Relaxed structures from a DFT study of these cases:
- an O vacancy with added 2 H near the interface of amorphous HfO2 on amorphous InGaZn4O7
- an O vacancy near the interface of amorphous HfO2 on amorphous InGaZn4O7

They can include metastable forms and reference structures, such as a clean host or a free molecule. Learned potentials proposed many of the starting structures, and made any amorphous part.

A periodic cell (Ga11H2Hf40In11O156Zn44, charge +2), relaxed in r2SCAN:
264
Lattice="11 0 0 0 11 0 0 0 26.5684" pbc="T T T"
O 4.354 8.58 0.213
O 10.914 7.14 0.595
In 1.431 2.513 0.823
O 9.671 9.546 0.805
O 2.818 6.485 0.853
O 6.766 8.946 0.931
Zn 0.161 10.77 1.01
Zn 7.357 7.088 1.109
O 6.198 5.535 1.334
Zn 5.875 1.795 1.411
O 1.114 4.454 1.444
Zn 2.823 8.418 1.485
O 5.143 10.972 1.548
In 7.948 10.535 1.571
O 1.816 9.993 1.683
O 10.834 1.554 1.974
Zn 4.497 6.045 2.001
Zn 10.086 8.064 2.097
Zn 3.318 0.113 2.193
O 7.771 1.438 2.369
O 2.574 1.945 2.536
Zn 5.517 9.132 2.496
O 5.377 3.255 2.572
O 8.904 4.106 2.671
Zn 6.935 4.337 2.701
Zn 1.738 5.664 2.697
Ga 9.301 2.344 2.757
O 8.499 7.196 2.796
O 4.247 7.773 2.943
O 7.069 9.906 3.576
Zn 0.964 1.751 3.651
O 3.429 5.372 3.66
In 3.778 3.187 3.813
O 0.343 6.303 3.912
O 10.281 9.156 3.851
O 4.013 10.626 4.027
In 9.115 5.63 4.136
Zn 5.849 0.218 4.367
Zn 8.192 8.586 4.379
O 10.055 1.887 4.476
O 7.135 4.881 4.628
O 2.223 8.363 4.647
Ga 3.682 7.043 4.664
Ga 0.419 7.982 4.712
Zn 10.223 10.93 4.749
O 5.135 2.027 5.023
O 1.951 3.188 5.056
O 1.281 0.289 5.155
Ga 2.767 10.071 5.175
Zn 6.467 3.329 5.454
Zn 1.057 5.015 5.505
O 8.377 7.149 5.647
O 5.136 7.395 5.735
O 10.145 4.835 5.904
Zn 6.564 6.118 6.106
O 8.995 10.458 6.141
Zn 9.64 2.948 6.166
Ga 1.59 1.811 6.284
O 2.507 6.153 6.255
O 6.079 10.816 6.38
O 0.095 7.947 6.525
O 7.798 2.42 6.728
Zn 4.812 1.303 6.782
O 5.34 4.449 6.82
Zn 5.426 8.982 6.79
Ga 7.727 0.515 6.949
O 3.331 9.493 6.885
Zn 2.008 7.838 7.248
O 2.954 1.155 7.298
O 0.223 2.427 7.3
Zn 3.598 4.956 7.318
In 9.49 6.544 7.345
Zn 10.166 9.518 7.384
H 0 10.984 7.818
O 7.591 5.569 7.942
In 6.579 3.697 8.42
O 6.364 8.394 8.427
Ga 2.689 10.525 8.431
O 5.248 2.06 8.519
Zn 0.532 3.844 8.69
O 10.679 5.551 8.736
O 7.751 0.318 8.756
O 2.559 4.173 8.825
O 9.428 8.359 8.756
O 1.529 9.076 8.781
Ga 0.122 0.999 9.141
Zn 3.288 2.361 9.189
O 3.362 7.227 9.228
H 2.56 7.79 9.382
O 1.927 0.846 9.639
In 6.774 6.507 9.64
O 4.192 10.395 9.599
Zn 5.804 0.647 9.688
Zn 4.79 8.569 9.663
O 10.494 2.575 9.824
In 7.803 9.41 9.834
O 5.31 4.961 9.956
In 0.023 9.019 10.327
O 10.136 10.92 10.306
Zn 8.368 1.453 10.398
O 7.346 3.181 10.41
In 3.295 5.49 10.498
Ga 10.331 5.959 10.48
O 8.474 6.149 10.875
O 4.033 2.132 11.009
O 0.644 7.144 10.974
O 6.143 8.012 10.959
O 6.963 0.031 11.102
Zn 5.571 3.384 11.358
In 3.316 0.034 11.537
O 9.025 8.888 11.506
Zn 8.455 4.3 11.649
Zn 10.801 2.611 11.75
O 10.458 4.566 11.708
O 1.616 9.797 11.86
O 2.276 4.591 12.075
O 3.745 6.859 12.17
Zn 2.103 7.958 12.194
Zn 9.459 10.682 12.216
O 9.095 1.629 12.296
Zn 2.747 2.686 12.426
O 4.713 9.758 12.538
Zn 8.308 7.427 12.558
Ga 5.168 7.961 12.677
Zn 6.384 10.796 12.94
O 1.027 1.823 12.973
O 5.139 4.033 13.141
Zn 0.533 5.457 13.11
O 3.722 0.965 13.442
O 6.579 7.022 13.452
O 8.184 4.12 13.562
Zn 3.491 5.159 13.615
Zn 1.034 10.898 13.716
O 6.541 1.634 13.778
O 1.376 7.132 13.763
Ga 8.274 2.289 13.866
O 9.568 6.66 13.87
O 10.22 9.995 13.859
Zn 6.484 5.085 13.988
Zn 10.735 8.143 14.329
O 7.17 9.591 14.265
O 2.958 3.231 14.399
O 10.925 4.271 14.648
Zn 4.078 10.288 14.599
Hf 4.814 2.256 14.685
O 4.53 8.231 14.687
O 2.182 9.741 14.858
Hf 1.146 2.714 15.003
O 9.311 1.523 15.179
Hf 9.275 5.269 15.358
O 3.099 5.781 15.44
Hf 2.568 7.734 15.413
Hf 8.743 10.342 15.355
Hf 6.522 7.841 15.544
O 0.985 0.877 15.614
O 7.267 5.891 15.635
O 4.756 0.696 16.008
O 5.109 3.789 16.024
O 0.642 7.939 16.148
O 8.473 8.347 16.101
O 8.2 3.755 16.228
O 7.527 0.457 16.54
O 10.249 10.004 16.606
O 1.838 3.334 16.822
Hf 1.308 10.287 16.875
O 5.358 6.563 17.012
O 5.87 9.1 17.009
Hf 3.385 4.664 17.128
O 9.811 6.029 17.143
Hf 8.725 2.062 17.219
O 2.901 8.777 17.175
Hf 6.593 4.699 17.379
Hf 10.09 8.04 17.46
Hf 5.835 0.066 17.661
O 1.939 0.703 18.09
O 10.238 3.511 18.071
Hf 4.463 7.918 18.192
O 10.141 1.024 18.3
O 7.227 2.844 18.323
O 2.966 6.235 18.351
Hf 0.898 2.309 18.518
O 4.871 4.251 18.499
O 0.321 9.387 18.635
O 7.662 5.803 18.748
O 8.736 8.643 18.922
O 7.473 0.266 19.006
O 4.726 9.867 18.969
O 5.077 1.479 19.217
O 2.293 3.795 19.247
Hf 9.542 5.099 19.189
O 0.282 6.846 19.353
Hf 9.339 10.592 19.553
O 5.593 7.394 19.855
Hf 4.163 3.214 20.091
Hf 1.825 5.659 20.114
Hf 7.176 1.96 20.309
Hf 7.628 7.668 20.297
O 8.622 3.61 20.378
Hf 1.034 8.742 20.372
O 0.603 1.982 20.519
O 2.367 10.289 20.533
Hf 4.327 10.947 20.554
O 2.707 7.548 20.69
O 10.919 4.665 20.751
O 8.95 1.086 20.858
O 8.948 6.382 20.943
O 10.848 10.313 21.05
O 5.876 3.397 21.111
O 3.302 1.648 21.176
O 3.56 4.996 21.221
O 8.309 9.488 21.291
O 6.132 0.49 21.439
Hf 9.978 2.71 21.561
Hf 4.651 7.346 21.693
Hf 1.56 0.685 21.812
O 4.662 9.414 21.904
O 10.912 7.964 22.085
O 6.671 7.954 22.179
O 1.371 5.917 22.369
Hf 10.192 5.862 22.46
O 7.828 2.499 22.686
O 5.704 5.859 22.705
Hf 6.536 10.01 22.726
Hf 9.819 9.848 22.818
O 10.821 1.115 22.943
O 1.724 3.266 22.983
Hf 6.515 4.036 22.968
O 1.679 9.693 22.975
O 10.268 3.901 23.197
Hf 2.953 4.682 23.175
O 8.248 5.46 23.448
O 3.532 7.222 23.417
Hf 1.508 7.716 23.456
O 4.602 3.45 23.639
O 8.231 10.845 23.583
O 2.352 0.982 23.76
O 8.792 8.239 23.794
Hf 7.062 7.041 24.108
O 5.677 0.555 24.247
Hf 0.508 2.441 24.46
O 10.951 6.69 24.53
O 5.996 8.853 24.536
Hf 7.726 1.488 24.647
O 10.785 9.624 24.679
Hf 4.032 1.858 24.848
Zn 9.084 4.106 24.876
O 7.136 3.552 24.979
O 2.482 5.607 24.981
Hf 1.823 10.416 24.952
O 9.512 2.052 25.107
O 5.546 6.112 25.316
O 2.124 8.396 25.303
Hf 3.85 7.133 25.527
O 2.355 2.87 25.585
Hf 9.812 8.094 25.616
O 10.918 4.077 25.715
O 3.622 10.989 25.784
O 8.171 6.97 25.916
O 0.802 0.837 26.032
Hf 5.517 10.157 26.068
O 7.207 0.406 26.343
Zn 5.866 4.381 26.267
Hf 0.965 5.633 26.335
O 5.049 2.598 26.392

A periodic cell (Ga11H2Hf40In11O156Zn44), relaxed in r2SCAN:
264
Lattice="11 0 0 0 11 0 0 0 26.5684" pbc="T T T"
O 4.389 8.597 0.125
O 10.955 7.081 0.529
O 2.952 6.453 0.643
In 1.496 2.469 0.854
O 6.785 8.954 0.885
O 9.732 9.459 0.855
Zn 0.174 10.752 1.043
Zn 7.322 7.085 1.064
O 6.173 5.529 1.29
Zn 5.892 1.766 1.423
Zn 2.846 8.339 1.408
O 1.303 4.44 1.47
In 8.01 10.496 1.547
O 5.148 10.951 1.523
O 1.84 9.916 1.58
Zn 4.416 5.967 1.93
O 10.863 1.541 1.996
Zn 3.321 0.01 2.205
Zn 10.198 7.898 2.152
O 7.789 1.418 2.283
O 2.616 1.809 2.505
Zn 5.543 9.135 2.458
O 5.388 3.23 2.555
O 8.893 4.101 2.616
Ga 9.297 2.338 2.716
Zn 6.917 4.346 2.669
O 8.437 7.204 2.729
O 4.255 7.787 2.829
Zn 1.488 5.148 3.214
O 3.463 5.397 3.588
O 0.119 6.491 3.631
O 7.065 9.93 3.557
Zn 0.963 1.807 3.722
In 3.745 3.176 3.746
O 10.224 9.137 3.937
In 9.071 5.655 4.069
O 3.991 10.544 4.065
Zn 8.147 8.53 4.268
Zn 5.815 0.205 4.381
O 1.715 3.484 4.439
O 9.95 1.855 4.458
Ga 3.696 7.044 4.515
O 7.107 4.901 4.591
O 2.208 8.291 4.656
Zn 10.112 10.916 4.669
Ga 0.395 7.927 4.766
O 5.075 2.024 5.006
O 1.222 0.232 5.183
Ga 2.732 9.999 5.211
Zn 6.409 3.349 5.425
O 8.334 7.224 5.671
O 5.068 7.382 5.692
O 10.04 4.889 5.824
Zn 1.009 4.617 5.885
Zn 9.534 2.996 6.054
Zn 6.538 6.134 6.089
O 2.393 5.949 6.256
O 9.151 10.689 6.335
O 6.063 10.819 6.389
O 0.137 7.874 6.604
Ga 1.209 1.332 6.677
O 7.755 2.448 6.748
Zn 5.413 8.962 6.745
Zn 4.741 1.327 6.761
O 5.372 4.451 6.819
O 0.402 2.918 6.943
O 3.25 9.418 6.949
Ga 7.679 0.56 7.013
Zn 9.826 9.221 7.241
Zn 3.634 4.942 7.31
In 9.471 6.405 7.305
Zn 2.128 7.602 7.295
O 2.891 1.091 7.357
H 0.294 0.441 7.875
O 7.601 5.542 7.934
In 6.606 3.661 8.403
O 6.316 8.345 8.381
O 5.218 2.038 8.51
Ga 2.813 10.523 8.488
Zn 0.647 3.875 8.71
O 7.669 0.31 8.82
O 10.685 5.531 8.755
O 9.339 8.334 8.844
O 2.609 4.157 8.85
O 1.463 9.213 8.979
O 3.167 7.236 9.061
Zn 3.37 2.416 9.268
H 2.034 8.445 9.287
Ga 0.314 0.959 9.503
Zn 4.658 8.385 9.527
In 6.753 6.479 9.614
Zn 5.749 0.648 9.736
O 4.249 10.301 9.662
O 2.109 0.828 9.818
O 10.695 2.609 9.829
In 7.624 9.382 9.874
O 5.281 4.968 9.981
O 7.355 3.195 10.429
In 3.234 5.601 10.416
In 10.803 8.961 10.41
O 10.116 10.932 10.364
Zn 8.265 1.432 10.453
Ga 10.288 5.935 10.479
O 8.441 6.171 10.902
O 6.064 8.024 10.91
O 0.553 7.152 11.047
O 4.111 2.126 11.079
O 6.927 0.051 11.179
Zn 5.559 3.469 11.361
In 3.336 0.021 11.592
O 8.909 8.94 11.561
Zn 8.405 4.322 11.675
O 10.411 4.586 11.747
Zn 10.774 2.678 11.803
O 1.582 9.836 11.938
O 2.266 4.634 12.051
O 3.714 6.905 12.157
Zn 2.072 7.995 12.187
O 9.087 1.663 12.316
Zn 9.362 10.712 12.283
Zn 2.75 2.727 12.403
Zn 8.288 7.413 12.579
Ga 5.16 7.979 12.636
O 4.718 9.774 12.624
O 1.032 1.848 12.97
Zn 6.369 10.823 13.013
Zn 0.572 5.474 13.09
O 5.139 4.056 13.178
O 3.705 0.971 13.5
O 6.549 7.048 13.457
O 8.18 4.146 13.596
Zn 3.489 5.195 13.578
Zn 1.038 10.895 13.708
O 6.544 1.659 13.832
O 1.377 7.157 13.778
Ga 8.271 2.317 13.904
O 9.551 6.69 13.895
O 10.202 10.009 13.883
Zn 6.47 5.11 14.017
Zn 10.737 8.157 14.346
O 7.165 9.606 14.314
O 2.95 3.259 14.387
O 10.932 4.291 14.644
Zn 4.076 10.294 14.646
Hf 4.799 2.277 14.692
O 4.521 8.239 14.743
O 2.178 9.75 14.893
Hf 1.145 2.721 14.988
O 9.323 1.548 15.201
Hf 9.279 5.279 15.353
O 3.105 5.787 15.429
Hf 2.574 7.739 15.427
Hf 8.748 10.345 15.394
O 0.985 0.887 15.612
O 7.269 5.915 15.644
Hf 6.516 7.864 15.556
O 4.76 0.724 16.04
O 5.107 3.804 16.043
O 8.477 8.36 16.129
O 8.197 3.773 16.241
O 0.644 7.946 16.165
O 7.533 0.483 16.552
O 10.258 10.01 16.633
O 1.844 3.338 16.811
Hf 1.313 10.299 16.878
O 5.366 6.584 17.023
O 5.876 9.121 17.029
Hf 3.39 4.669 17.112
O 9.813 6.033 17.139
Hf 8.73 2.084 17.24
O 2.897 8.797 17.195
Hf 6.6 4.73 17.39
Hf 10.109 8.037 17.482
Hf 5.842 0.091 17.676
O 1.953 0.716 18.092
O 10.248 3.525 18.07
Hf 4.46 7.94 18.198
O 10.158 1.039 18.299
O 7.239 2.88 18.344
O 2.962 6.246 18.318
Hf 0.909 2.321 18.514
O 4.879 4.285 18.503
O 0.339 9.396 18.654
O 7.677 5.833 18.755
O 8.748 8.673 18.921
O 7.494 0.302 19.011
O 4.723 9.893 18.976
O 5.086 1.5 19.213
O 2.305 3.808 19.229
Hf 9.562 5.119 19.19
O 0.268 6.84 19.313
Hf 9.356 10.611 19.567
O 5.62 7.419 19.831
Hf 4.179 3.236 20.083
Hf 1.831 5.676 20.086
Hf 7.201 1.991 20.329
Hf 7.649 7.682 20.286
O 8.642 3.641 20.388
Hf 1.067 8.778 20.386
O 0.622 2.001 20.515
O 2.743 7.572 20.62
O 2.386 10.321 20.56
Hf 4.346 10.976 20.565
O 10.938 4.671 20.738
O 8.979 1.121 20.853
O 8.971 6.404 20.939
O 5.886 3.419 21.11
O 10.868 10.345 21.054
O 3.323 1.678 21.184
O 3.568 5.006 21.191
O 8.336 9.515 21.285
O 6.154 0.516 21.434
Hf 10.008 2.74 21.567
Hf 4.677 7.367 21.666
Hf 1.573 0.723 21.834
O 4.696 9.437 21.889
O 10.944 7.978 22.057
O 6.697 7.975 22.152
O 1.396 5.93 22.307
Hf 10.204 5.887 22.471
O 5.734 5.875 22.64
O 7.834 2.52 22.666
Hf 6.581 10.025 22.709
Hf 9.867 9.859 22.837
O 10.831 1.141 22.95
O 1.714 3.239 22.953
Hf 6.53 4.059 22.973
O 1.642 9.705 22.986
Hf 2.939 4.663 23.133
O 10.285 3.931 23.205
O 8.26 5.47 23.431
O 3.557 7.272 23.36
Hf 1.526 7.698 23.455
O 4.61 3.47 23.628
O 8.268 10.872 23.561
O 2.367 0.982 23.769
O 8.824 8.249 23.77
Hf 7.096 7.062 24.081
O 5.707 0.578 24.226
Hf 0.522 2.455 24.493
O 10.948 6.699 24.459
O 6.04 8.874 24.497
Hf 7.744 1.497 24.647
O 10.777 9.648 24.716
Hf 4.053 1.866 24.842
Zn 9.122 4.134 24.9
O 2.45 5.657 24.851
O 7.171 3.563 24.97
Hf 1.834 10.415 24.971
O 9.53 2.076 25.109
O 5.59 6.096 25.245
O 2.137 8.4 25.281
Hf 3.904 7.143 25.458
O 2.381 2.896 25.584
Hf 9.848 8.071 25.623
O 10.963 4.091 25.734
O 3.645 0.005 25.762
O 8.188 6.97 25.888
O 0.816 0.848 26.039
Hf 5.545 10.17 26.049
O 7.268 0.373 26.304
Zn 5.894 4.373 26.259
O 5.096 2.576 26.371
Hf 1.092 5.602 26.402

A periodic cell (Ga11H2Hf40In11O156Zn44, charge +2), relaxed in r2SCAN:
264
Lattice="11 0 0 0 11 0 0 0 26.5684" pbc="T T T"
O 4.378 8.589 0.163
O 10.955 7.093 0.554
O 2.931 6.46 0.66
In 1.469 2.492 0.828
O 6.772 8.934 0.915
O 9.716 9.466 0.894
Zn 0.162 10.758 1.029
Zn 7.309 7.074 1.058
O 6.154 5.537 1.328
Zn 5.901 1.758 1.407
Zn 2.801 8.343 1.405
O 1.272 4.45 1.473
O 5.14 10.947 1.544
O 1.804 9.916 1.638
In 7.981 10.487 1.559
Zn 4.404 6.026 1.945
O 10.852 1.541 2.009
Zn 3.304 0.026 2.172
Zn 10.202 7.928 2.155
O 7.775 1.385 2.341
O 2.607 1.832 2.475
Zn 5.491 9.123 2.452
O 5.426 3.204 2.59
O 8.864 4.067 2.615
Ga 9.285 2.308 2.724
Zn 6.9 4.372 2.703
O 8.451 7.18 2.762
O 4.189 7.805 2.887
Zn 1.516 5.161 3.193
O 3.472 5.39 3.598
O 0.135 6.497 3.642
O 7.011 9.912 3.57
Zn 0.967 1.815 3.7
In 3.742 3.175 3.71
In 9.138 5.608 4.002
O 10.185 9.145 3.981
O 3.951 10.645 4.076
Zn 8.107 8.511 4.22
Zn 5.793 0.221 4.377
O 1.728 3.479 4.438
O 9.947 1.874 4.479
O 7.163 4.994 4.643
Ga 3.625 7.03 4.578
O 2.161 8.339 4.687
Zn 10.102 10.933 4.708
Ga 0.365 7.934 4.792
O 5.089 2.097 5.022
O 1.197 0.273 5.179
Ga 2.701 10.045 5.189
Zn 6.362 3.464 5.449
O 5.027 7.41 5.719
O 10.05 4.899 5.792
Zn 1.073 4.624 5.88
O 8.293 7.454 5.856
Zn 9.53 3.005 6.059
Zn 6.531 6.22 6.122
O 2.383 6.036 6.179
O 9.055 10.732 6.318
O 6.016 10.853 6.399
O 0.033 7.849 6.611
Ga 1.19 1.353 6.684
Zn 4.71 1.367 6.737
O 7.732 2.512 6.762
Zn 5.328 8.992 6.796
O 0.415 2.962 6.938
O 5.345 4.567 6.863
Zn 9.263 8.982 6.934
O 3.223 9.479 6.931
Ga 7.621 0.625 7.02
O 2.883 1.138 7.348
In 9.5 6.323 7.307
Zn 2.014 7.682 7.297
Zn 3.711 5.366 7.467
H 0.295 0.458 7.844
O 7.625 5.539 7.947
In 6.554 3.721 8.423
O 6.21 8.352 8.413
O 5.21 2.08 8.482
Ga 2.835 10.544 8.476
Zn 0.698 3.871 8.727
O 9.115 8.277 8.732
O 7.615 0.348 8.82
O 10.717 5.517 8.762
O 3.334 6.992 8.757
O 2.627 4.202 8.889
O 1.483 9.15 8.935
Zn 3.357 2.451 9.232
H 1.983 8.489 9.45
Ga 0.338 0.955 9.496
In 6.833 6.547 9.604
Zn 4.568 8.291 9.685
O 4.247 10.26 9.661
Zn 5.685 0.724 9.758
O 2.133 0.825 9.781
O 10.734 2.608 9.83
In 7.496 9.452 9.884
O 5.357 5.017 10.009
In 10.599 8.902 10.118
O 10.114 10.911 10.28
O 7.372 3.206 10.407
In 3.285 5.615 10.428
Zn 8.247 1.425 10.47
Ga 10.342 5.928 10.494
O 8.499 6.149 10.885
O 0.543 7.259 10.908
O 6.195 8.049 10.944
O 4.138 2.154 11.032
O 6.862 0.115 11.174
Zn 5.592 3.482 11.374
O 8.889 8.964 11.483
In 3.385 0.039 11.597
O 3.689 7.41 11.555
Zn 8.461 4.322 11.655
O 10.52 4.599 11.747
Zn 10.796 2.671 11.801
O 1.603 10.003 11.974
Zn 1.956 8.139 12.118
O 2.454 4.727 12.15
Zn 9.516 10.679 12.238
O 9.125 1.63 12.286
Zn 2.807 2.722 12.435
Zn 8.274 7.452 12.553
Ga 5.14 8.011 12.634
O 4.778 9.827 12.658
O 1.067 1.909 12.972
Zn 6.437 10.834 13.037
Zn 0.65 5.454 13.13
O 5.17 4.033 13.194
O 6.531 7.008 13.4
O 3.757 1.022 13.464
O 8.225 4.12 13.551
O 1.451 7.162 13.684
Zn 1.071 10.906 13.727
Zn 3.527 5.009 13.816
O 6.599 1.652 13.857
Ga 8.329 2.298 13.9
O 9.549 6.692 13.854
O 10.231 9.979 13.87
Zn 6.526 5.094 13.986
Zn 10.759 8.125 14.319
O 7.217 9.556 14.281
O 2.96 3.198 14.452
O 10.961 4.308 14.639
O 4.517 8.128 14.616
Zn 4.089 10.294 14.614
Hf 4.847 2.244 14.73
O 2.225 9.734 14.896
Hf 1.128 2.7 15.021
O 9.389 1.54 15.191
Hf 9.297 5.286 15.343
Hf 2.579 7.72 15.404
Hf 8.784 10.303 15.395
O 3.061 5.757 15.512
Hf 6.537 7.839 15.526
O 1.017 0.847 15.591
O 7.285 5.897 15.613
O 4.779 0.676 16.02
O 5.093 3.793 16.056
O 0.647 7.865 16.107
O 8.489 8.334 16.134
O 8.217 3.757 16.205
O 7.57 0.455 16.538
O 10.309 9.961 16.613
O 1.817 3.314 16.834
Hf 1.356 10.278 16.888
O 5.392 6.568 17.007
O 5.858 9.105 16.965
O 9.82 6.005 17.134
Hf 8.756 2.075 17.225
Hf 3.37 4.634 17.205
O 2.919 8.751 17.169
Hf 6.611 4.708 17.38
Hf 10.148 8.002 17.487
Hf 5.868 0.061 17.674
O 1.969 0.705 18.09
O 10.243 3.495 18.079
Hf 4.486 7.909 18.188
O 10.167 1 18.288
O 7.251 2.85 18.318
O 2.994 6.24 18.38
Hf 0.904 2.296 18.533
O 4.903 4.261 18.524
O 0.406 9.341 18.63
O 7.684 5.804 18.742
O 8.784 8.645 18.927
O 7.49 0.263 19.01
O 4.747 9.866 18.962
O 5.101 1.48 19.21
O 2.323 3.804 19.219
Hf 9.564 5.102 19.198
O 0.26 6.793 19.304
Hf 9.351 10.593 19.573
O 5.627 7.403 19.839
Hf 4.191 3.216 20.109
Hf 1.821 5.656 20.127
Hf 7.199 1.971 20.313
Hf 7.659 7.674 20.298
O 8.636 3.618 20.39
Hf 1.074 8.769 20.401
O 0.617 1.985 20.524
O 2.392 10.305 20.569
Hf 4.355 10.953 20.556
O 2.715 7.544 20.694
O 8.971 1.104 20.85
O 10.931 4.65 20.759
O 8.962 6.378 20.95
O 10.863 10.324 21.047
O 5.899 3.394 21.122
O 3.331 1.655 21.179
O 3.565 4.97 21.222
O 8.336 9.498 21.29
O 6.156 0.501 21.438
Hf 9.995 2.724 21.581
Hf 4.684 7.342 21.681
Hf 1.578 0.715 21.841
O 4.703 9.416 21.883
O 10.945 7.945 22.066
O 6.702 7.957 22.168
O 1.391 5.888 22.34
Hf 10.196 5.872 22.487
O 7.854 2.504 22.691
O 5.742 5.857 22.67
Hf 6.577 10.011 22.714
Hf 9.878 9.841 22.847
O 1.704 3.188 22.93
O 10.828 1.113 22.959
Hf 6.534 4.036 22.986
O 1.6 9.69 22.989
O 10.287 3.909 23.226
Hf 2.925 4.612 23.156
O 3.576 7.283 23.381
O 8.266 5.449 23.457
Hf 1.545 7.674 23.45
O 4.612 3.442 23.636
O 8.268 10.843 23.577
O 2.387 0.952 23.77
O 8.839 8.22 23.776
Hf 7.098 7.045 24.092
O 5.703 0.56 24.246
Hf 0.508 2.446 24.488
O 10.966 6.689 24.491
O 6.033 8.856 24.518
Hf 7.75 1.478 24.65
O 10.759 9.662 24.75
Hf 4.051 1.847 24.855
Zn 9.114 4.115 24.919
O 2.464 5.653 24.862
O 7.159 3.541 24.991
Hf 1.822 10.404 24.968
O 9.529 2.059 25.135
O 5.595 6.093 25.281
O 2.134 8.396 25.285
Hf 3.909 7.142 25.47
O 2.372 2.9 25.556
Hf 9.852 8.064 25.627
O 10.963 4.078 25.753
O 3.634 10.992 25.788
O 8.193 6.966 25.908
O 0.823 0.849 26.054
Hf 5.532 10.158 26.054
O 7.24 0.383 26.336
Zn 5.875 4.369 26.269
O 5.062 2.585 26.402
Hf 1.08 5.615 26.388
